Relaxed structures: Al0.3125Ga0.6875P/In0.1875Ga0.8125P on GaP(001)

Each layer is strained to the substrate's lattice, and an alloy is one quasirandom cell.

A superlattice of the two layers (Al9Ga35In4P48), relaxed in r2SCAN:
96
Lattice="7.6863 0 0 0 7.6863 0 0 0 33.1594" pbc="T T T"
Al 0 3.845 0.638
Al 0.001 7.685 0.631
Al 3.842 7.685 0.636
Ga 3.841 3.845 0.674
P 1.921 0 2.004
P 5.766 0 2.001
P 1.913 3.843 2.02
P 5.773 3.842 2.018
Ga 1.92 1.919 3.382
Al 5.765 1.918 3.376
Ga 1.921 5.767 3.379
Ga 5.766 5.766 3.378
P 3.844 1.92 4.741
P 7.685 1.92 4.743
P 3.844 5.765 4.739
P 7.685 5.766 4.741
Ga 0.001 3.845 6.104
Ga 3.842 3.845 6.103
Ga 0.001 7.684 6.104
Ga 3.842 7.684 6.103
P 1.921 0 7.465
P 1.921 3.843 7.468
P 5.765 3.843 7.467
P 5.765 7.685 7.463
Al 1.919 1.919 8.831
Ga 5.765 1.919 8.828
Ga 1.921 5.767 8.827
Ga 5.766 5.766 8.829
P 0 1.917 10.202
P 3.843 1.91 10.192
P 0.001 5.768 10.2
P 3.842 5.775 10.19
Ga 3.844 3.845 11.533
Al 7.684 3.844 11.561
Al 3.846 7.685 11.58
Al 7.685 7.684 11.576
P 1.921 0 12.948
P 1.938 3.843 12.906
P 5.747 3.84 12.909
P 5.767 7.682 12.952
Ga 1.938 1.942 14.297
Al 5.753 1.938 14.298
Ga 1.937 5.744 14.295
Ga 5.751 5.741 14.299
P 0.001 2.019 15.626
P 0.002 5.673 15.628
P 3.845 1.921 15.686
P 3.842 5.763 15.685
In 0.001 0.002 17.101
Ga 0.003 3.845 17.095
Ga 3.841 3.843 17.053
Ga 3.84 7.685 17.055
P 5.737 3.844 18.448
P 2.042 0 18.536
P 5.643 0.001 18.533
P 1.95 3.845 18.452
Ga 1.981 1.94 19.852
Ga 5.705 1.94 19.851
Ga 1.98 5.748 19.854
Ga 5.705 5.747 19.851
P 0 1.923 21.095
P 7.685 5.764 21.096
P 3.843 1.935 21.313
P 3.843 5.753 21.313
In 0 0.001 22.681
Ga 3.843 0.001 22.695
In 0 3.843 22.683
Ga 3.843 3.844 22.69
P 2.014 0 24.172
P 5.671 0.001 24.172
P 2.028 3.844 24.15
P 5.658 3.844 24.151
Ga 1.977 1.936 25.517
Ga 5.709 1.936 25.517
Ga 1.977 5.751 25.517
Ga 5.709 5.751 25.517
P 0 2.011 26.792
P 0 5.676 26.793
P 3.843 1.92 26.958
P 3.843 5.767 26.958
In -0.001 0 28.275
Ga 3.843 0.001 28.329
Ga 0 3.843 28.258
Ga 3.843 3.843 28.318
P 1.909 3.843 29.664
P 5.777 3.843 29.665
P 2.003 0.001 29.763
P 5.683 0 29.764
Ga 1.934 1.946 31.073
Ga 5.752 1.946 31.074
Ga 1.934 5.741 31.07
Ga 5.752 5.741 31.073
P 0 1.926 32.428
P 0.002 5.76 32.425
P 3.843 1.945 32.454
P 3.841 5.741 32.452
